Relaxed structures: Fm-3m MgO(100) on P4/nmm NaMgAs(001)

2 cells of MgO(100) on 1 of NaMgAs(001), with [010] along [100]; the film is strained by +4.3% and +4.3% in the plane and −2.1% along its normal. The learned potential PET-MAD placed the film on the substrate, for up to three pairs of terminations. DFT then relaxed up to 6 Å on each side of the interface, with the rest of the substrate held and the rest of the film rigid, and the same atoms of each slab alone.

The interface (6 As, 24 Mg, 6 Na and 18 O atoms), relaxed in r2SCAN+rVV10:
54
Lattice="4.3654 0 0 0 4.3654 0 0 0 51.2" pbc="T T F"
Na 4.359 2.186 6.628
As 2.172 0.003 7.548
Mg 2.173 2.184 9.108
Mg 4.353 4.365 9.106
As 4.358 2.185 10.636
Na 2.183 0 11.65
Na 0 2.183 13.559
As 2.183 0 14.604
Mg 0 0 16.147
Mg 2.183 2.183 16.147
As 0 2.183 17.689
Na 2.183 0 18.734
Na 0 2.183 20.643
As 2.178 4.351 21.657
Mg 2.178 2.16 23.189
Mg 4.36 4.35 23.192
As 4.361 2.166 24.761
Na 2.17 4.197 25.679
O 2.155 3.987 28.075
Mg 2.153 1.809 28.194
O 4.336 1.782 28.215
Mg 4.338 3.962 28.18
O 2.154 1.795 30.227
Mg 4.337 1.787 30.231
Mg 2.154 3.979 30.217
O 4.337 3.971 30.224
Mg 2.154 1.792 32.279
O 4.336 1.789 32.279
O 2.154 3.974 32.272
Mg 4.336 3.972 32.278
O 2.153 1.79 34.33
Mg 4.336 1.79 34.33
Mg 2.153 3.973 34.33
O 4.336 3.973 34.33
Mg 2.153 1.79 36.379
O 4.336 1.79 36.379
O 2.153 3.973 36.379
Mg 4.336 3.973 36.379
O 2.153 1.79 38.428
Mg 4.336 1.79 38.428
Mg 2.153 3.973 38.428
O 4.336 3.973 38.428
Mg 2.149 1.789 40.482
O 4.334 1.788 40.468
O 2.152 3.971 40.468
Mg 4.332 3.972 40.482
O 2.15 1.787 42.517
Mg 4.337 1.79 42.535
Mg 2.155 3.973 42.535
O 4.333 3.97 42.517
Mg 2.154 1.788 44.576
O 4.335 1.787 44.602
O 2.152 3.97 44.602
Mg 4.336 3.97 44.576

The strained slab of Fm-3m MgO(100) alone (18 Mg and 18 O atoms), relaxed in r2SCAN+rVV10:
36
Lattice="4.3654 0 0 0 4.3654 0 0 0 30.24" pbc="T T F"
Mg 2.153 1.783 6.934
O 4.335 1.783 6.886
O 2.153 3.966 6.886
Mg 4.335 3.966 6.934
O 2.153 1.783 8.969
Mg 4.335 1.783 8.961
Mg 2.153 3.966 8.961
O 4.335 3.966 8.969
Mg 2.153 1.784 11.02
O 4.336 1.784 11.017
O 2.153 3.966 11.017
Mg 4.336 3.966 11.02
O 2.153 1.784 13.071
Mg 4.336 1.784 13.071
Mg 2.153 3.967 13.071
O 4.336 3.967 13.071
Mg 2.153 1.784 15.12
O 4.336 1.784 15.12
O 2.153 3.967 15.12
Mg 4.336 3.967 15.12
O 2.153 1.784 17.169
Mg 4.336 1.784 17.169
Mg 2.153 3.967 17.169
O 4.336 3.967 17.169
Mg 2.15 1.783 19.223
O 4.335 1.782 19.209
O 2.152 3.965 19.209
Mg 4.332 3.966 19.223
O 2.15 1.781 21.259
Mg 4.337 1.784 21.276
Mg 2.155 3.967 21.276
O 4.333 3.964 21.259
Mg 2.154 1.782 23.317
O 4.335 1.781 23.343
O 2.152 3.964 23.343
Mg 4.337 3.964 23.317
